Relaxed structures: Bi4Se3O4

In Bi4Se3O4, every Se atom was replaced by S or Te. Each began in the structure of Bi4Se3O4, and the atoms and the lattice relaxed within its symmetry.

Bi4Se3O4 (Amm2), relaxed in LDA (SIESTA):
{"group": "Amm2", "cell": {"a": 8.349, "b": 3.926, "c": 13.047}, "sites": [["Bi", "2a", 0, 0, 0.9963], ["Bi", "2b", 0.5, 0, 0.0128], ["Bi", "4c", 0.2354, 0, 0.6882], ["O", "2a", 0, 0, 0.5846], ["O", "2b", 0.5, 0, 0.6144], ["O", "4c", 0.2414, 0, 0.0861], ["Se", "2a", 0, 0, 0.3025], ["Se", "4c", 0.3476, 0, 0.3557]]}

Bi4S3O4 (Amm2), relaxed in PBEsol (our DFT code):
{"group": "Amm2", "cell": {"a": 8.17, "b": 3.861, "c": 12.767}, "sites": [["Bi", "2a", 0, 0, 0.9948], ["Bi", "2b", 0.5, 0, 0.0134], ["Bi", "4c", 0.2307, 0, 0.6957], ["O", "2a", 0, 0, 0.5847], ["O", "2b", 0.5, 0, 0.6144], ["O", "4c", 0.2416, 0, 0.0866], ["S", "2a", 0, 0, 0.3022], ["S", "4c", 0.3694, 0, 0.3483]]}

Bi4S3O4 (Amm2), relaxed in HSE06 (our DFT code):
{"group": "Amm2", "cell": {"a": 8.202, "b": 3.852, "c": 12.939}, "sites": [["Bi", "2a", 0, 0, 0.9993], ["Bi", "2b", 0.5, 0, 0.0169], ["Bi", "4c", 0.2294, 0, 0.696], ["O", "2a", 0, 0, 0.5849], ["O", "2b", 0.5, 0, 0.6131], ["O", "4c", 0.2407, 0, 0.0866], ["S", "2a", 0, 0, 0.2971], ["S", "4c", 0.3719, 0, 0.3471]]}

Bi4S3O4 (Amm2), relaxed in LDA (SIESTA):
{"group": "Amm2", "cell": {"a": 8.164, "b": 3.875, "c": 12.695}, "sites": [["Bi", "2a", 0, 0, 0.9918], ["Bi", "2b", 0.5, 0, 0.0113], ["Bi", "4c", 0.2321, 0, 0.6954], ["O", "2a", 0, 0, 0.5852], ["O", "2b", 0.5, 0, 0.6145], ["O", "4c", 0.2423, 0, 0.0873], ["S", "2a", 0, 0, 0.305], ["S", "4c", 0.3674, 0, 0.3488]]}

Bi4Te3O4 (Amm2), unstable to distortion according to a learned potential, relaxed in PBEsol (our DFT code):
{"group": "Amm2", "cell": {"a": 8.782, "b": 3.952, "c": 13.728}, "sites": [["Bi", "2a", 0, 0, 0.0056], ["Bi", "2b", 0.5, 0, 0.022], ["Bi", "4c", 0.2368, 0, 0.6782], ["O", "2a", 0, 0, 0.5849], ["O", "2b", 0.5, 0, 0.6165], ["O", "4c", 0.2385, 0, 0.0833], ["Te", "2a", 0, 0, 0.298], ["Te", "4c", 0.3375, 0, 0.3604]]}

Bi4Te3O4 (Amm2), unstable to distortion according to a learned potential, relaxed in HSE06 (our DFT code):
{"group": "Amm2", "cell": {"a": 8.776, "b": 3.964, "c": 13.897}, "sites": [["Bi", "2a", 0, 0, 0.0096], ["Bi", "2b", 0.5, 0, 0.0241], ["Bi", "4c", 0.2343, 0, 0.6795], ["O", "2a", 0, 0, 0.5839], ["O", "2b", 0.5, 0, 0.6133], ["O", "4c", 0.2372, 0, 0.0848], ["Te", "2a", 0, 0, 0.2932], ["Te", "4c", 0.3404, 0, 0.3591]]}

Bi4Te3O4 (Amm2), held on the lattice of Bi4Se3O4, relaxed in r2SCAN (our DFT code):
{"group": "Amm2", "cell": {"a": 8.382, "b": 3.924, "c": 13.267}, "sites": [["Bi", "2a", 0, 0, 0.9989], ["Bi", "2b", 0.5, 0, 0.0202], ["Bi", "4c", 0.2373, 0, 0.6806], ["O", "2a", 0, 0, 0.579], ["O", "2b", 0.5, 0, 0.6187], ["O", "4c", 0.238, 0, 0.0848], ["Te", "2a", 0, 0, 0.2924], ["Te", "4c", 0.3323, 0, 0.3654]]}

Bi4Te3O4 (Amm2), held on the lattice of Bi4Se3O4, relaxed in PBEsol (our DFT code):
{"group": "Amm2", "cell": {"a": 8.3, "b": 3.917, "c": 13.116}, "sites": [["Bi", "2a", 0, 0, 0.9959], ["Bi", "2b", 0.5, 0, 0.0196], ["Bi", "4c", 0.2372, 0, 0.681], ["O", "2a", 0, 0, 0.5782], ["O", "2b", 0.5, 0, 0.6194], ["O", "4c", 0.238, 0, 0.085], ["Te", "2a", 0, 0, 0.2918], ["Te", "4c", 0.33, 0, 0.3669]]}

Bi4Te3O4 (Amm2), held on the lattice of Bi4Se3O4, relaxed in HSE06 (our DFT code):
{"group": "Amm2", "cell": {"a": 8.348, "b": 3.903, "c": 13.292}, "sites": [["Bi", "2a", 0, 0, 0.9996], ["Bi", "2b", 0.5, 0, 0.0204], ["Bi", "4c", 0.2368, 0, 0.6808], ["O", "2a", 0, 0, 0.5791], ["O", "2b", 0.5, 0, 0.6178], ["O", "4c", 0.2381, 0, 0.085], ["Te", "2a", 0, 0, 0.2916], ["Te", "4c", 0.3329, 0, 0.3653]]}
